Relaxed structures from a DFT study of SiClI2 adsorbed on Si/Ti-terminated C54-TiSi2(131) (axes a < b < c)

They can include metastable forms and reference structures, such as a clean host or a free molecule. Learned potentials proposed many of the starting structures, and made any amorphous part.

A slab (ClI2Si49Ti24), relaxed in rev-vdW-DF2 with the first 36 atoms held:
76
Lattice="11.2998 0 0 -0.3276 9.7828 0 0 0 25" pbc="T T F"
Ti 2.534 0.134 6.02
Si -0.004 1.211 6
Si 8.731 2.317 6.04
Ti 6.192 3.394 6.02
Si 3.653 4.472 6
Si 1.088 5.578 6.04
Ti 9.849 6.655 6.02
Si 7.311 7.733 6
Si 4.746 8.839 6.04
Si 6.667 0.95 6.575
Si 4.103 2.057 6.615
Ti 1.564 3.134 6.596
Si 10.325 4.211 6.575
Si 7.76 5.317 6.615
Ti 5.221 6.395 6.596
Si 2.682 7.472 6.575
Si 0.117 8.578 6.615
Ti 8.879 9.656 6.596
Si 4.083 0.167 8.302
Si 1.518 1.274 8.342
Ti 10.279 2.351 8.322
Si 7.74 3.428 8.302
Si 5.175 4.535 8.342
Ti 2.636 5.612 8.322
Si 0.098 6.689 8.302
Si 8.832 7.796 8.342
Ti 6.294 8.873 8.322
Si 8.189 1.013 8.918
Ti 5.651 2.09 8.898
Si 3.112 3.168 8.878
Si 0.547 4.274 8.918
Ti 9.308 5.351 8.898
Si 6.769 6.428 8.878
Si 4.204 7.535 8.918
Ti 1.666 8.612 8.898
Si 10.427 9.69 8.878
Si 0.52 2.388 10.625
Si 4.186 5.633 10.631
Ti 10.362 7.856 10.648
Si 7.83 8.905 10.628
Si 5.606 0.252 10.68
Ti 3.048 1.324 10.679
Si 9.257 3.519 10.69
Ti 6.72 4.579 10.655
Si 1.605 6.778 10.679
Ti 9.727 1.042 11.194
Si 7.23 2.141 11.184
Ti 2.098 4.288 11.225
Si 10.882 5.411 11.202
Ti 5.743 7.553 11.189
Si 3.217 8.672 11.19
Si 4.627 3.244 11.278
Si 8.274 6.517 11.288
Si 0.622 9.781 11.271
Ti 7.149 0.277 12.893
Si 4.668 1.261 12.926
Ti 10.799 3.527 12.896
Si 8.333 4.543 12.9
Ti 3.146 6.78 12.879
Si 0.656 7.833 12.867
Si 1.967 2.444 12.967
Si 5.676 5.711 12.968
Si 9.319 8.993 12.95
Si 3.708 4.255 13.447
Si 7.271 7.555 13.429
Si 11.224 1.05 13.486
Si 8.754 2.109 13.537
Ti 6.213 3.241 13.454
Si 1.037 5.417 13.456
Si 4.848 8.609 13.463
Ti 9.849 6.546 13.596
Ti 2.199 9.774 13.555
Si 3.468 7.449 15.186
Cl 2.417 9.367 15.944
I 9.919 6.803 16.195
I 4.793 6.91 17.211

A slab (ClI2Si49Ti24), relaxed in rev-vdW-DF2 with the first 36 atoms held:
76
Lattice="11.2998 0 0 -0.3276 9.7828 0 0 0 25" pbc="T T F"
Ti 2.534 0.134 6.02
Si -0.004 1.211 6
Si 8.731 2.317 6.04
Ti 6.192 3.394 6.02
Si 3.653 4.472 6
Si 1.088 5.578 6.04
Ti 9.849 6.655 6.02
Si 7.311 7.733 6
Si 4.746 8.839 6.04
Si 6.667 0.95 6.575
Si 4.103 2.057 6.615
Ti 1.564 3.134 6.596
Si 10.325 4.211 6.575
Si 7.76 5.317 6.615
Ti 5.221 6.395 6.596
Si 2.682 7.472 6.575
Si 0.117 8.578 6.615
Ti 8.879 9.656 6.596
Si 4.083 0.167 8.302
Si 1.518 1.274 8.342
Ti 10.279 2.351 8.322
Si 7.74 3.428 8.302
Si 5.175 4.535 8.342
Ti 2.636 5.612 8.322
Si 0.098 6.689 8.302
Si 8.832 7.796 8.342
Ti 6.294 8.873 8.322
Si 8.189 1.013 8.918
Ti 5.651 2.09 8.898
Si 3.112 3.168 8.878
Si 0.547 4.274 8.918
Ti 9.308 5.351 8.898
Si 6.769 6.428 8.878
Si 4.204 7.535 8.918
Ti 1.666 8.612 8.898
Si 10.427 9.69 8.878
Si 0.517 2.392 10.623
Si 4.174 5.653 10.622
Si 7.839 8.901 10.641
Si 5.604 0.254 10.684
Ti 3.04 1.338 10.651
Si 9.258 3.507 10.68
Ti 6.707 4.579 10.681
Si 1.606 6.782 10.686
Ti 10.368 7.851 10.676
Ti 9.751 1.032 11.177
Si 7.226 2.132 11.203
Ti 2.086 4.306 11.179
Si 10.885 5.402 11.18
Ti 5.747 7.548 11.232
Si 3.225 8.675 11.185
Si 0.955 0.004 11.293
Si 4.609 3.267 11.255
Si 8.278 6.505 11.277
Si 4.601 1.331 12.813
Ti 10.781 3.53 12.887
Si 8.337 4.502 12.899
Ti 3.144 6.787 12.882
Si 0.69 7.813 12.91
Ti 7.077 0.287 12.954
Si 1.972 2.482 12.957
Si 5.611 5.686 12.976
Si 9.295 9.016 12.988
Ti 9.861 6.512 13.442
Si 7.358 7.499 13.429
Si 4.693 8.656 13.436
Ti 2.553 0.021 13.544
Si -0.034 1.04 13.497
Si 8.819 2.018 13.512
Si 3.541 4.312 13.488
Si 1.1 5.355 13.52
Ti 6.209 3.222 13.553
Si 6.207 0.668 15.301
I 3.577 0.519 16.12
I 6.241 3.433 16.256
Cl 6.787 9.701 17.033

A slab (ClI2Si49Ti24), relaxed in rev-vdW-DF2 with the first 36 atoms held:
76
Lattice="11.2998 0 0 -0.3276 9.7828 0 0 0 25" pbc="T T F"
Ti 2.534 0.134 6.02
Si -0.004 1.211 6
Si 8.731 2.317 6.04
Ti 6.192 3.394 6.02
Si 3.653 4.472 6
Si 1.088 5.578 6.04
Ti 9.849 6.655 6.02
Si 7.311 7.733 6
Si 4.746 8.839 6.04
Si 6.667 0.95 6.575
Si 4.103 2.057 6.615
Ti 1.564 3.134 6.596
Si 10.325 4.211 6.575
Si 7.76 5.317 6.615
Ti 5.221 6.395 6.596
Si 2.682 7.472 6.575
Si 0.117 8.578 6.615
Ti 8.879 9.656 6.596
Si 4.083 0.167 8.302
Si 1.518 1.274 8.342
Ti 10.279 2.351 8.322
Si 7.74 3.428 8.302
Si 5.175 4.535 8.342
Ti 2.636 5.612 8.322
Si 0.098 6.689 8.302
Si 8.832 7.796 8.342
Ti 6.294 8.873 8.322
Si 8.189 1.013 8.918
Ti 5.651 2.09 8.898
Si 3.112 3.168 8.878
Si 0.547 4.274 8.918
Ti 9.308 5.351 8.898
Si 6.769 6.428 8.878
Si 4.204 7.535 8.918
Ti 1.666 8.612 8.898
Si 10.427 9.69 8.878
Ti 3.049 1.319 10.618
Si 0.535 2.373 10.617
Si 4.176 5.654 10.621
Si 5.616 0.243 10.671
Si 9.273 3.498 10.664
Ti 6.691 4.595 10.676
Si 1.606 6.768 10.679
Ti 10.371 7.832 10.672
Si 7.831 8.936 10.658
Si 7.205 2.143 11.197
Ti 2.109 4.296 11.169
Si 10.877 5.385 11.213
Ti 5.744 7.556 11.193
Si 3.24 8.663 11.177
Ti 9.74 1.055 11.262
Si 4.594 3.263 11.263
Si 8.263 6.551 11.271
Si 0.634 9.768 11.27
Si 4.593 1.278 12.768
Ti 10.839 3.517 12.911
Si 8.165 4.662 12.865
Ti 3.146 6.784 12.87
Si 0.696 7.763 12.885
Ti 7.093 0.341 13.018
Si 2.027 2.468 12.954
Si 5.616 5.74 13.021
Si 9.261 8.934 12.968
Si 0.065 0.959 13.429
Si 8.749 2.193 13.443
Ti 6.159 3.211 13.537
Si 3.601 4.308 13.478
Si 1.171 5.319 13.504
Si 7.169 7.604 13.516
Si 4.695 8.646 13.488
Ti 2.208 9.764 13.452
Ti 9.867 6.455 13.597
Si 9.305 4.112 14.86
I 6.072 1.453 15.68
I 10.055 7.221 16.142
Cl 8.817 3.739 16.843

A slab (ClI2Si49Ti24), relaxed in rev-vdW-DF2 with the first 36 atoms held:
76
Lattice="11.2998 0 0 -0.3276 9.7828 0 0 0 25" pbc="T T F"
Ti 2.534 0.134 6.02
Si -0.004 1.211 6
Si 8.731 2.317 6.04
Ti 6.192 3.394 6.02
Si 3.653 4.472 6
Si 1.088 5.578 6.04
Ti 9.849 6.655 6.02
Si 7.311 7.733 6
Si 4.746 8.839 6.04
Si 6.667 0.95 6.575
Si 4.103 2.057 6.615
Ti 1.564 3.134 6.596
Si 10.325 4.211 6.575
Si 7.76 5.317 6.615
Ti 5.221 6.395 6.596
Si 2.682 7.472 6.575
Si 0.117 8.578 6.615
Ti 8.879 9.656 6.596
Si 4.083 0.167 8.302
Si 1.518 1.274 8.342
Ti 10.279 2.351 8.322
Si 7.74 3.428 8.302
Si 5.175 4.535 8.342
Ti 2.636 5.612 8.322
Si 0.098 6.689 8.302
Si 8.832 7.796 8.342
Ti 6.294 8.873 8.322
Si 8.189 1.013 8.918
Ti 5.651 2.09 8.898
Si 3.112 3.168 8.878
Si 0.547 4.274 8.918
Ti 9.308 5.351 8.898
Si 6.769 6.428 8.878
Si 4.204 7.535 8.918
Ti 1.666 8.612 8.898
Si 10.427 9.69 8.878
Si 0.514 2.385 10.622
Ti 6.714 4.57 10.641
Si 4.169 5.655 10.613
Si 7.837 8.902 10.632
Si 5.592 0.268 10.698
Ti 3.044 1.334 10.686
Si 9.263 3.509 10.671
Si 1.621 6.784 10.687
Ti 10.362 7.853 10.677
Ti 9.734 1.035 11.208
Si 7.227 2.143 11.206
Ti 2.086 4.3 11.184
Si 10.895 5.406 11.18
Si 8.29 6.483 11.241
Ti 5.74 7.57 11.249
Si 3.238 8.676 11.188
Si 0.949 0 11.283
Si 4.618 3.263 11.274
Ti 7.126 0.296 12.906
Ti 10.787 3.536 12.879
Si 8.33 4.56 12.869
Si 5.598 5.661 12.859
Ti 3.153 6.805 12.904
Si 0.697 7.804 12.907
Si 4.673 1.331 12.951
Si 1.97 2.48 12.966
Si 9.324 9 12.994
Si 7.291 7.568 13.385
Ti 2.538 0.018 13.453
Si 11.262 1.058 13.498
Si 8.765 2.097 13.52
Ti 6.222 3.303 13.54
Si 3.552 4.316 13.486
Si 1.112 5.353 13.497
Ti 9.876 6.512 13.507
Si 4.681 8.708 13.513
Si 7.177 6.82 15.654
Cl 9.406 6.559 15.939
I 6.508 4.259 16.178
I 6.546 8.226 17.634

A slab (ClI2Si49Ti24), relaxed in rev-vdW-DF2 with the first 36 atoms held:
76
Lattice="11.2998 0 0 -0.3276 9.7828 0 0 0 25" pbc="T T F"
Ti 2.534 0.134 6.02
Si -0.004 1.211 6
Si 8.731 2.317 6.04
Ti 6.192 3.394 6.02
Si 3.653 4.472 6
Si 1.088 5.578 6.04
Ti 9.849 6.655 6.02
Si 7.311 7.733 6
Si 4.746 8.839 6.04
Si 6.667 0.95 6.575
Si 4.103 2.057 6.615
Ti 1.564 3.134 6.596
Si 10.325 4.211 6.575
Si 7.76 5.317 6.615
Ti 5.221 6.395 6.596
Si 2.682 7.472 6.575
Si 0.117 8.578 6.615
Ti 8.879 9.656 6.596
Si 4.083 0.167 8.302
Si 1.518 1.274 8.342
Ti 10.279 2.351 8.322
Si 7.74 3.428 8.302
Si 5.175 4.535 8.342
Ti 2.636 5.612 8.322
Si 0.098 6.689 8.302
Si 8.832 7.796 8.342
Ti 6.294 8.873 8.322
Si 8.189 1.013 8.918
Ti 5.651 2.09 8.898
Si 3.112 3.168 8.878
Si 0.547 4.274 8.918
Ti 9.308 5.351 8.898
Si 6.769 6.428 8.878
Si 4.204 7.535 8.918
Ti 1.666 8.612 8.898
Si 10.427 9.69 8.878
Ti 3.055 1.31 10.646
Si 0.513 2.394 10.615
Si 4.183 5.641 10.638
Si 7.83 8.909 10.622
Si 5.604 0.252 10.675
Si 9.266 3.524 10.687
Ti 6.706 4.593 10.677
Si 1.61 6.788 10.695
Ti 10.359 7.856 10.684
Ti 9.729 1.039 11.179
Si 7.239 2.145 11.181
Si 4.633 3.219 11.231
Ti 2.085 4.308 11.246
Si 10.882 5.415 11.187
Ti 5.75 7.561 11.202
Si 3.244 8.661 11.205
Si 0.961 0.001 11.272
Si 8.265 6.524 11.283
Ti 7.128 0.279 12.882
Si 4.665 1.31 12.893
Si 1.938 2.412 12.876
Ti 10.796 3.543 12.902
Si 8.344 4.549 12.909
Ti 3.14 6.811 12.908
Si 0.687 7.849 12.945
Si 5.666 5.747 12.987
Si 9.286 9.005 12.965
Si 3.644 4.298 13.388
Ti 2.559 0.034 13.535
Si 11.194 1.056 13.478
Si 8.758 2.094 13.495
Ti 6.221 3.259 13.496
Si 1.023 5.441 13.506
Ti 9.852 6.544 13.453
Si 7.275 7.583 13.495
Si 4.774 8.622 13.513
Si 3.157 3.542 15.638
I 2.696 0.902 16.188
I 5.781 3.438 16.25
Cl 2.316 4.592 17.252
